Relaxed point defects in InGa2O3N (C2/m)

Each is one defect in a periodic cell, named by the atoms that it adds and removes. Nearby atoms may have rearranged, and its site needn't be the most stable one. Unless it was free, the lattice is the bulk crystal's, which may come from another functional.

In in place of one O atom (Ga24In13N12O35, charge -1), loosely relaxed in r2SCAN:
84
Lattice="0 -9.8278 0 8.7871 -4.9139 0.0479 -1.2098 0 11.2525" pbc="T T T"
O 5.609 -11.346 0.586
O 5.619 -8.353 0.582
Ga 7.541 -11.455 0.872
Ga 7.534 -8.203 0.874
Ga 7.927 -4.906 1.026
N 1.033 -9.829 1.105
N 0.779 -6.556 1.157
N 0.769 -3.28 1.166
In 4.373 -6.583 1.426
In 4.39 -3.26 1.415
In 4.419 -9.836 1.452
O 7.516 -13.108 1.917
O 7.459 -9.834 1.914
O 7.5 -6.535 1.904
Ga 1.325 -8.138 2.023
Ga 1.205 -4.917 2.028
Ga 1.331 -1.694 2.016
O 3.205 -11.467 2.232
O 3.199 -8.2 2.235
O 3.074 -4.911 2.273
O 5.075 -9.829 3.514
O 5.037 -6.565 3.558
O 5.042 -3.264 3.552
Ga 6.918 -13.106 3.716
Ga 6.97 -9.829 3.728
Ga 6.917 -6.544 3.707
O 0.901 -8.201 3.862
O 0.839 -4.919 3.913
O 0.897 -1.625 3.853
In 3.841 -11.458 4.301
In 3.843 -8.197 4.306
In 3.784 -4.912 4.281
N 7.411 -4.913 4.539
N 7.398 -11.477 4.568
N 7.398 -8.175 4.557
Ga 0.677 -9.827 4.846
Ga 0.668 -6.577 4.875
Ga 0.663 -3.253 4.861
O 2.706 -9.828 5.134
O 2.684 -6.578 5.138
O 2.678 -3.243 5.134
O 4.89 -11.43 6.215
O 4.893 -8.227 6.218
O 4.877 -4.913 6.179
Ga 6.882 -11.493 6.448
Ga 6.885 -8.164 6.44
Ga 6.919 -4.915 6.416
N 0.197 -9.827 6.707
N 0.141 -3.226 6.736
N 0.141 -6.604 6.75
In 3.702 -9.828 7.082
In 3.754 -6.55 7.06
In 3.743 -3.275 7.054
O 6.761 -13.139 7.42
O 6.763 -6.519 7.417
O 6.837 -9.825 7.47
Ga 0.463 -4.911 7.498
Ga 0.611 -8.223 7.623
O 2.4 -4.91 7.597
Ga 0.605 -1.608 7.612
O 2.475 -11.453 7.877
O 2.485 -8.197 7.877
O 4.573 -12.875 8.943
O 4.576 -6.739 8.962
O 4.475 -9.822 9.075
Ga 6.399 -13.097 9.288
Ga 6.332 -9.824 9.318
Ga 6.431 -6.564 9.288
O -0.075 -8.37 9.412
O 0.243 -4.884 9.437
O -0.078 -1.48 9.413
In 2.361 -4.895 9.727
In 3.351 -11.505 9.918
In 3.365 -8.135 9.926
N 6.807 -11.45 10.195
N 6.8 -8.206 10.204
N 6.46 -4.915 10.32
Ga 0.37 -9.835 10.501
Ga -0.061 -6.658 10.484
Ga -0.059 -3.181 10.497
O 1.788 -6.872 10.627
O 2.221 -9.82 10.704
O 1.795 -2.913 10.696
In 4.453 -4.956 11.1

In in place of one O atom (Ga24In13N12O35, charge -3), loosely relaxed in r2SCAN:
84
Lattice="0 -9.8278 0 8.7871 -4.9139 0.0479 -1.2098 0 11.2525" pbc="T T T"
In 5.678 -5.065 0.242
O 5.582 -11.392 0.584
O 5.609 -8.409 0.553
Ga 7.532 -11.476 0.835
Ga 7.526 -8.209 0.838
Ga 7.903 -4.935 0.858
N 0.986 -9.863 1.069
N 0.822 -6.569 1.094
N 0.811 -3.332 1.08
In 4.337 -9.865 1.402
In 4.205 -3.303 1.442
In 4.083 -6.615 1.509
O 7.51 -9.855 1.904
O 7.653 -13.037 1.968
Ga 1.158 -8.19 2.005
O 7.698 -6.699 2.026
Ga 1.091 -4.941 2.026
Ga 1.176 -1.716 1.999
O 3.108 -11.464 2.224
O 3.074 -8.301 2.263
O 2.92 -4.926 2.417
O 5.049 -9.851 3.467
O 5.016 -6.606 3.64
O 5.024 -3.258 3.605
Ga 6.899 -13.119 3.691
Ga 6.938 -9.847 3.707
Ga 6.891 -6.579 3.702
O 0.899 -8.209 3.889
O 0.746 -4.931 3.918
O 0.939 -1.659 3.892
In 3.785 -11.472 4.274
In 3.801 -8.229 4.297
In 3.805 -4.926 4.309
N 7.404 -4.932 4.533
N 7.381 -11.49 4.558
N 7.377 -8.207 4.568
Ga 0.655 -9.847 4.836
Ga 0.646 -6.576 4.861
Ga 0.64 -3.283 4.858
O 2.689 -9.845 5.142
O 2.67 -6.585 5.157
O 2.674 -3.276 5.162
O 4.894 -11.417 6.178
O 4.898 -8.258 6.194
O 4.903 -4.922 6.193
Ga 6.896 -11.473 6.427
Ga 6.898 -8.197 6.435
Ga 6.944 -4.918 6.424
N 0.206 -9.834 6.709
N 0.162 -6.579 6.728
N 0.163 -3.263 6.726
In 3.801 -6.571 7.04
In 3.806 -3.269 7.037
In 3.738 -9.837 7.072
O 6.734 -13.106 7.37
O 6.747 -6.554 7.371
O 6.823 -9.835 7.472
Ga 0.554 -4.92 7.522
Ga 0.676 -8.2 7.567
O 2.474 -4.914 7.642
Ga 0.67 -1.64 7.564
O 2.536 -11.467 7.826
O 2.543 -8.201 7.826
O 4.566 -6.721 8.962
O 4.553 -3.095 8.971
O 4.469 -9.825 9.08
Ga 6.398 -13.104 9.259
Ga 6.331 -9.815 9.319
O 0.164 -8.187 9.346
Ga 6.421 -6.527 9.262
O 0.141 -1.648 9.345
O 0.349 -4.899 9.434
In 2.636 -4.875 9.738
In 3.33 -11.485 9.913
In 3.341 -8.139 9.931
N 7.008 -4.891 9.996
N 6.818 -11.447 10.163
N 6.816 -8.186 10.16
Ga 0.177 -9.828 10.341
Ga 0.007 -6.608 10.437
Ga 0.004 -3.229 10.439
O 1.89 -6.768 10.641
O 2.13 -9.817 10.657
O 1.895 -3.005 10.675

In in place of one O atom (Ga24In13N12O35, charge +2, atomic moments summing to 0.8 μB), loosely relaxed in r2SCAN:
84
Lattice="0 -9.8278 0 8.7871 -4.9139 0.0479 -1.2098 0 11.2525" pbc="T T T"
O 5.508 -11.496 0.58
O 5.499 -8.136 0.587
Ga 7.5 -11.477 0.864
Ga 7.498 -8.166 0.861
Ga 7.988 -4.909 1.047
N 1.049 -9.827 1.145
N 0.732 -6.575 1.196
N 0.733 -3.246 1.194
In 4.435 -9.827 1.448
In 4.308 -6.538 1.441
In 4.353 -3.299 1.447
O 7.293 -13.177 1.806
O 7.302 -9.819 1.82
O 7.274 -6.462 1.795
Ga 1.179 -4.91 2.025
Ga 1.378 -1.683 2.049
Ga 1.367 -8.142 2.053
O 3.224 -11.478 2.231
O 3.212 -8.188 2.24
O 3.091 -4.915 2.184
O 5.06 -9.826 3.507
O 5.027 -6.518 3.482
O 5.033 -3.305 3.501
Ga 6.923 -13.116 3.702
Ga 6.951 -9.821 3.699
Ga 6.915 -6.526 3.697
O 0.849 -8.205 3.846
O 0.86 -1.62 3.842
O 0.87 -4.911 3.891
In 3.865 -11.466 4.313
In 3.867 -8.187 4.313
In 3.752 -4.911 4.296
N 7.395 -11.469 4.525
N 7.393 -8.17 4.521
N 7.42 -4.91 4.548
Ga 0.67 -3.245 4.85
Ga 0.68 -9.828 4.858
Ga 0.668 -6.576 4.851
O 2.705 -9.824 5.135
O 2.692 -6.585 5.14
O 2.694 -3.237 5.143
O 4.902 -11.446 6.244
O 4.904 -8.211 6.241
O 4.884 -4.919 6.189
Ga 6.895 -11.493 6.419
Ga 6.896 -8.159 6.417
Ga 6.931 -4.915 6.424
N 0.213 -9.831 6.748
N 0.137 -6.617 6.725
N 0.138 -3.216 6.722
In 3.707 -9.829 7.058
In 3.796 -6.535 7.081
In 3.801 -3.296 7.084
O 6.709 -13.13 7.423
O 6.723 -6.525 7.427
O 6.887 -9.826 7.469
Ga 0.41 -4.915 7.463
Ga 0.658 -8.205 7.601
O 2.396 -4.912 7.636
Ga 0.657 -1.628 7.604
O 2.533 -11.497 7.893
O 2.531 -8.16 7.894
O 4.485 -9.833 9.079
O 4.549 -6.567 9.145
O 4.546 -3.272 9.156
Ga 6.533 -13.071 9.275
Ga 6.354 -9.83 9.302
Ga 6.524 -6.592 9.277
O 0.019 -8.277 9.444
O 0.21 -4.92 9.477
O 0.036 -1.56 9.454
In 2.278 -4.936 9.701
In 3.322 -11.492 9.895
In 3.332 -8.17 9.893
N 6.787 -11.442 10.216
N 6.788 -8.217 10.215
N 6.655 -4.92 10.317
Ga 0.31 -9.829 10.506
Ga -0.063 -6.634 10.547
Ga -0.054 -3.201 10.545
O 2.191 -9.828 10.713
In 4.583 -4.899 10.729
O 1.894 -6.771 10.787
O 1.908 -3.09 10.775

In in place of one O atom (Ga24In13N12O35, charge +4, atomic moments summing to 0.7 μB), loosely relaxed in r2SCAN:
84
Lattice="0 -9.8278 0 8.7871 -4.9139 0.0479 -1.2098 0 11.2525" pbc="T T T"
O 5.542 -4.917 0.528
O 5.571 -11.38 0.596
O 5.57 -8.281 0.592
Ga 7.51 -11.589 0.669
Ga 7.507 -8.068 0.669
Ga 7.534 -4.914 0.801
N 0.775 -9.833 1.095
N 0.724 -6.498 1.098
N 0.726 -3.337 1.099
In 4.228 -9.83 1.373
In 4.451 -6.57 1.383
In 4.451 -3.265 1.383
O 7.366 -13.101 1.829
O 7.361 -6.554 1.826
Ga 1.442 -4.918 1.873
Ga 1.152 -8.183 1.954
Ga 1.156 -1.652 1.955
O 3.072 -11.511 2.103
O 3.069 -8.15 2.1
O 3.237 -4.917 2.175
In 7.534 -9.823 2.996
O 4.943 -9.828 3.439
O 5.023 -6.615 3.457
O 5.025 -3.218 3.456
Ga 6.897 -13.067 3.701
Ga 6.898 -6.585 3.701
O 0.838 -4.916 3.749
O 0.839 -8.138 3.843
O 0.832 -1.698 3.841
In 3.579 -11.502 4.161
In 3.566 -8.155 4.16
In 3.908 -4.916 4.236
N 7.39 -4.911 4.509
N 7.333 -11.358 4.575
N 7.333 -8.289 4.582
Ga 0.6 -9.831 4.82
Ga 0.742 -6.536 4.866
Ga 0.75 -3.295 4.866
O 2.575 -9.832 5.07
Ga 5.883 -9.822 5.05
O 2.704 -6.489 5.129
O 2.71 -3.336 5.127
O 4.893 -11.274 5.992
O 4.88 -8.39 5.985
O 4.936 -4.919 6.131
Ga 6.933 -4.914 6.412
Ga 7.149 -11.527 6.573
Ga 7.163 -8.126 6.575
N 0.168 -9.833 6.748
N 0.275 -6.565 6.752
N 0.284 -3.272 6.753
In 3.632 -9.83 7.023
In 3.888 -6.567 7.015
In 3.891 -3.267 7.016
O 6.611 -13.097 7.39
O 6.754 -9.823 7.38
O 6.615 -6.559 7.39
Ga 0.717 -8.219 7.611
Ga 0.785 -4.919 7.612
Ga 0.722 -1.615 7.612
O 2.594 -11.513 7.786
O 2.59 -8.147 7.786
O 2.641 -4.916 7.789
O 4.433 -9.829 9.055
O 4.454 -6.568 9.103
O 4.454 -3.264 9.107
Ga 6.345 -13.13 9.284
Ga 6.306 -9.826 9.267
Ga 6.343 -6.524 9.284
O 0.266 -8.192 9.442
O 0.316 -4.917 9.442
O 0.268 -1.644 9.442
In 3.233 -11.47 9.873
In 3.231 -8.188 9.872
In 3.207 -4.916 9.871
N 6.828 -11.471 10.084
N 6.828 -8.18 10.086
N 6.821 -4.913 10.149
Ga 0.064 -9.831 10.442
Ga 0.08 -6.551 10.413
Ga 0.08 -3.283 10.413
O 2.095 -9.829 10.688
O 2.102 -6.568 10.76
O 2.102 -3.261 10.759

In in place of one N atom (Ga24In13N11O36, charge +2), loosely relaxed in r2SCAN:
84
Lattice="0 -9.8278 0 8.7871 -4.9139 0.0479 -1.2098 0 11.2525" pbc="T T T"
O 5.502 -11.483 0.491
O 5.489 -8.24 0.501
O 5.497 -4.983 0.491
Ga 7.528 -8.266 0.738
Ga 7.499 -4.979 0.674
Ga 7.533 -11.486 0.828
N 0.756 -9.848 1.106
N 0.803 -6.603 1.146
N 0.778 -3.329 1.102
In 4.429 -9.869 1.376
In 4.382 -6.595 1.365
In 4.49 -3.303 1.386
O 7.322 -6.643 1.642
O 7.208 -13.164 1.654
O 7.319 -9.859 1.82
Ga 1.348 -8.232 1.918
Ga 1.242 -1.675 1.903
Ga 1.282 -4.945 1.952
O 3.136 -11.503 2.081
O 3.183 -8.24 2.227
O 3.18 -4.928 2.151
O 5.069 -6.545 3.431
In 7.542 -14.046 3.508
O 5.048 -9.919 3.465
Ga 6.967 -6.628 3.5
O 4.94 -3.268 3.535
Ga 6.941 -9.834 3.677
O 0.897 -4.954 3.83
O 0.753 -8.32 3.854
O 1.032 -1.597 3.877
In 3.552 -11.495 4.135
In 3.996 -8.2 4.234
In 3.694 -4.969 4.222
N 7.429 -8.155 4.493
N 7.428 -11.343 4.706
Ga 0.691 -6.563 4.846
Ga 0.644 -3.31 4.83
Ga 6.062 -12.701 4.998
Ga 1.052 -9.869 4.984
O 2.681 -6.668 5.053
O 2.612 -3.335 5.13
O 2.867 -9.784 5.18
O 4.846 -11.645 6.014
O 4.965 -8.161 6.167
O 4.815 -4.939 6.172
Ga 6.937 -8.116 6.418
Ga 6.868 -4.733 6.507
N 0.14 -9.803 6.628
Ga 7.279 -11.318 6.693
N 0.156 -3.289 6.739
N 0.383 -6.524 6.793
In 3.724 -6.591 7.017
In 3.658 -3.296 7.045
In 3.991 -9.871 7.064
O 6.803 -6.449 7.404
O 6.608 -9.781 7.452
O 6.859 -12.95 7.604
Ga 0.696 -8.211 7.628
Ga 0.594 -1.628 7.584
O 2.526 -11.416 7.74
Ga 0.718 -4.857 7.656
O 2.586 -8.283 7.77
O 2.562 -4.93 7.843
O 4.448 -9.875 9.127
O 4.431 -6.59 9.057
O 4.42 -3.262 9.069
Ga 6.314 -6.553 9.254
Ga 6.287 -13.059 9.382
Ga 6.339 -9.824 9.359
O 0.311 -1.64 9.448
O 0.313 -8.208 9.464
O 0.237 -4.929 9.465
In 3.123 -11.48 9.857
In 3.176 -8.222 9.857
In 3.217 -4.936 9.881
N 6.825 -8.169 10.119
N 6.812 -4.918 10.091
N 6.829 -11.444 10.208
Ga 0.06 -9.836 10.446
Ga 0.071 -6.571 10.475
Ga 0.077 -3.286 10.459
O 2.078 -6.572 10.726
O 2.087 -3.31 10.733
O 2.065 -9.835 10.752

In in place of one N atom (Ga24In13N11O36, charge +4), loosely relaxed in r2SCAN:
84
Lattice="0 -9.8278 0 8.7871 -4.9139 0.0479 -1.2098 0 11.2525" pbc="T T T"
O 5.4 -4.92 0.504
O 5.488 -11.502 0.553
O 5.487 -8.165 0.552
Ga 7.292 -4.916 0.662
Ga 7.51 -11.454 0.797
Ga 7.509 -8.204 0.796
N 0.763 -6.569 1.146
N 0.763 -3.269 1.146
N 0.697 -9.834 1.294
In 4.464 -9.832 1.408
In 4.286 -6.552 1.357
In 4.286 -3.285 1.357
O 7.242 -13.111 1.799
O 7.344 -9.829 1.826
O 7.242 -6.548 1.798
Ga 1.382 -8.144 1.938
Ga 1.383 -1.692 1.938
Ga 1.199 -4.918 1.994
O 3.196 -11.441 2.236
O 3.195 -8.224 2.235
O 3.094 -4.918 2.177
In 8.212 -4.916 3.264
O 5.102 -9.832 3.492
O 4.924 -6.505 3.454
O 4.926 -3.333 3.454
Ga 6.67 -12.805 3.607
Ga 6.67 -6.852 3.607
Ga 6.99 -9.828 3.683
O 0.913 -8.347 3.935
O 0.886 -4.918 3.896
O 0.913 -1.489 3.936
In 3.874 -11.478 4.279
In 3.874 -8.184 4.279
In 3.63 -4.916 4.257
N 7.437 -11.455 4.57
N 7.437 -8.201 4.572
Ga 0.68 -6.575 4.892
Ga 0.679 -3.26 4.893
O 2.662 -6.608 5.133
O 2.661 -3.224 5.135
Ga 1.178 -9.831 5.206
O 2.954 -9.829 5.256
O 4.983 -4.914 6.114
O 4.96 -11.541 6.165
O 4.96 -8.123 6.166
Ga 6.936 -11.469 6.504
Ga 6.936 -8.19 6.504
N 0.073 -9.834 6.702
Ga 6.836 -4.916 6.697
N 0.154 -6.554 6.768
N 0.154 -3.286 6.769
In 3.769 -6.571 7.047
In 3.767 -3.263 7.047
In 4.029 -9.832 7.149
O 6.755 -13.088 7.537
O 6.586 -9.83 7.46
O 6.752 -6.569 7.537
Ga 0.656 -4.92 7.615
Ga 0.619 -8.172 7.663
Ga 0.619 -1.666 7.664
O 2.526 -11.412 7.785
O 2.527 -8.249 7.786
O 2.55 -4.918 7.753
O 4.397 -6.562 9.107
O 4.397 -3.273 9.107
O 4.427 -9.831 9.213
Ga 6.273 -13.074 9.362
Ga 6.339 -9.828 9.362
Ga 6.274 -6.582 9.362
O 0.25 -8.22 9.503
O 0.229 -4.919 9.457
O 0.249 -1.617 9.504
In 3.128 -4.917 9.833
In 3.125 -11.453 9.882
In 3.125 -8.208 9.882
N 6.805 -11.463 10.191
N 6.805 -8.193 10.19
N 6.785 -4.913 10.173
Ga 0.017 -9.831 10.51
Ga 0.035 -6.553 10.467
Ga 0.035 -3.281 10.467
O 2.031 -6.554 10.723
O 2.031 -3.278 10.723
O 2.016 -9.829 10.834

In in place of one N atom (Ga24In13N11O36, charge -2), loosely relaxed in r2SCAN:
84
Lattice="0 -9.8278 0 8.7871 -4.9139 0.0479 -1.2098 0 11.2525" pbc="T T T"
O 5.45 -11.431 0.478
O 5.454 -8.225 0.482
O 5.472 -4.92 0.558
Ga 7.518 -11.378 0.741
Ga 7.519 -8.276 0.742
Ga 7.485 -4.914 0.874
N 0.782 -6.52 1.128
N 0.783 -3.322 1.124
N 0.713 -9.833 1.166
In 4.333 -3.26 1.349
In 4.36 -9.829 1.384
In 4.331 -6.572 1.358
O 7.251 -12.973 1.63
O 7.265 -6.68 1.643
O 7.232 -9.827 1.807
O 3.108 -11.429 2.041
Ga 1.21 -8.179 1.992
Ga 1.319 -4.92 2.01
Ga 1.213 -1.661 1.982
O 3.106 -8.229 2.051
O 3.202 -4.915 2.232
O 4.938 -6.738 3.386
O 4.918 -3.088 3.375
Ga 6.807 -12.747 3.483
O 4.94 -9.83 3.474
Ga 6.826 -6.918 3.49
Ga 6.826 -9.832 3.68
O 0.932 -4.923 3.841
O 1.249 -8.05 3.89
O 1.266 -1.817 3.869
In 3.607 -11.5 4.211
In 3.608 -8.16 4.213
In 4.048 -4.914 4.31
In 7.429 -4.915 4.417
N 7.444 -11.336 4.541
N 7.453 -8.328 4.541
Ga 0.696 -6.512 4.852
Ga 0.706 -3.332 4.853
Ga 0.922 -9.848 5.014
O 2.787 -9.831 5.238
O 2.766 -6.434 5.191
O 2.768 -3.398 5.2
O 4.912 -11.505 6.147
O 4.915 -8.158 6.147
Ga 6.919 -11.51 6.415
Ga 6.923 -8.147 6.416
O 4.847 -4.918 6.398
N 0.187 -6.57 6.746
Ga 6.845 -4.917 6.714
N 0.188 -3.267 6.747
N 0.313 -9.831 6.932
In 3.92 -9.83 7.058
In 3.752 -6.565 7.078
In 3.757 -3.267 7.083
O 6.721 -9.828 7.398
O 6.752 -13.041 7.597
O 6.761 -6.615 7.6
Ga 0.616 -4.918 7.603
Ga 0.655 -8.171 7.675
Ga 0.654 -1.664 7.677
O 2.572 -11.467 7.832
O 2.573 -8.192 7.832
O 2.488 -4.915 7.881
O 4.459 -9.83 9.109
O 4.422 -6.561 9.154
O 4.421 -3.271 9.158
Ga 6.364 -9.827 9.25
Ga 6.303 -13.086 9.4
Ga 6.303 -6.568 9.401
O 0.238 -8.167 9.533
O 0.199 -4.92 9.46
O 0.242 -1.668 9.535
In 3.162 -11.454 9.875
In 3.166 -8.203 9.876
In 3.203 -4.917 9.884
N 6.797 -11.424 10.154
N 6.798 -8.229 10.155
N 6.772 -4.913 10.215
Ga 0.022 -9.83 10.501
Ga 0.044 -6.535 10.492
Ga 0.045 -3.302 10.49
O 2.03 -9.826 10.701
O 2.055 -6.53 10.72
O 2.054 -3.302 10.717

In in place of one N atom (Ga24In13N11O36, charge +3, atomic moments summing to 0.8 μB), loosely relaxed in r2SCAN:
84
Lattice="0 -9.8278 0 8.7871 -4.9139 0.0479 -1.2098 0 11.2525" pbc="T T T"
O 5.5 -11.473 0.489
O 5.518 -8.22 0.53
O 5.503 -4.989 0.496
Ga 7.505 -4.963 0.674
Ga 7.537 -11.48 0.801
Ga 7.536 -8.258 0.777
N 0.759 -9.837 1.093
N 0.804 -6.609 1.121
N 0.774 -3.331 1.11
In 4.431 -9.862 1.379
In 4.372 -6.586 1.361
In 4.487 -3.298 1.377
O 7.194 -13.153 1.637
O 7.384 -6.603 1.706
O 7.329 -9.878 1.834
Ga 1.364 -8.23 1.897
Ga 1.266 -4.956 1.941
Ga 1.218 -1.667 1.897
O 3.124 -11.502 2.077
O 3.166 -4.925 2.136
O 3.196 -8.23 2.23
O 5.082 -6.522 3.434
In 7.494 -13.872 3.539
O 5.045 -9.933 3.473
Ga 6.966 -6.624 3.537
O 4.942 -3.285 3.548
Ga 6.937 -9.901 3.685
O 0.78 -8.31 3.843
O 0.853 -4.999 3.829
O 0.977 -1.59 3.876
In 3.517 -11.477 4.122
In 4.013 -8.199 4.229
In 3.676 -4.966 4.188
N 7.424 -8.194 4.497
N 7.384 -11.489 4.7
Ga 0.635 -3.329 4.823
Ga 0.738 -6.592 4.853
Ga 1.032 -9.866 4.969
Ga 5.896 -12.756 5.122
O 2.727 -6.646 5.076
O 2.593 -3.347 5.106
O 2.846 -9.761 5.178
O 4.743 -11.613 6.012
O 4.945 -4.783 6.1
O 4.978 -8.143 6.161
Ga 6.947 -8.156 6.421
N 0.146 -9.806 6.641
Ga 6.942 -4.828 6.61
Ga 7.319 -11.332 6.68
N 0.167 -3.3 6.741
N 0.403 -6.538 6.784
In 3.799 -6.561 7.008
In 3.981 -9.846 7.065
In 3.592 -3.262 7.058
O 6.599 -9.814 7.431
O 6.788 -6.506 7.437
O 6.758 -12.96 7.503
Ga 0.767 -8.216 7.627
Ga 0.597 -1.646 7.603
Ga 0.736 -4.869 7.652
O 2.505 -11.384 7.757
O 2.627 -8.252 7.771
O 2.593 -4.95 7.806
O 4.453 -9.869 9.126
O 4.447 -6.57 9.052
O 4.398 -3.256 9.061
Ga 6.269 -13.063 9.348
Ga 6.321 -6.57 9.3
Ga 6.339 -9.829 9.355
O 0.285 -8.213 9.427
O 0.261 -4.933 9.457
O 0.302 -1.645 9.46
In 3.118 -11.467 9.869
In 3.221 -8.212 9.867
In 3.215 -4.933 9.882
N 6.827 -8.187 10.143
N 6.811 -4.909 10.079
N 6.833 -11.458 10.175
Ga 0.066 -9.829 10.439
Ga 0.078 -6.583 10.452
Ga 0.082 -3.296 10.468
O 2.072 -9.807 10.748
O 2.087 -6.582 10.71
O 2.088 -3.309 10.733
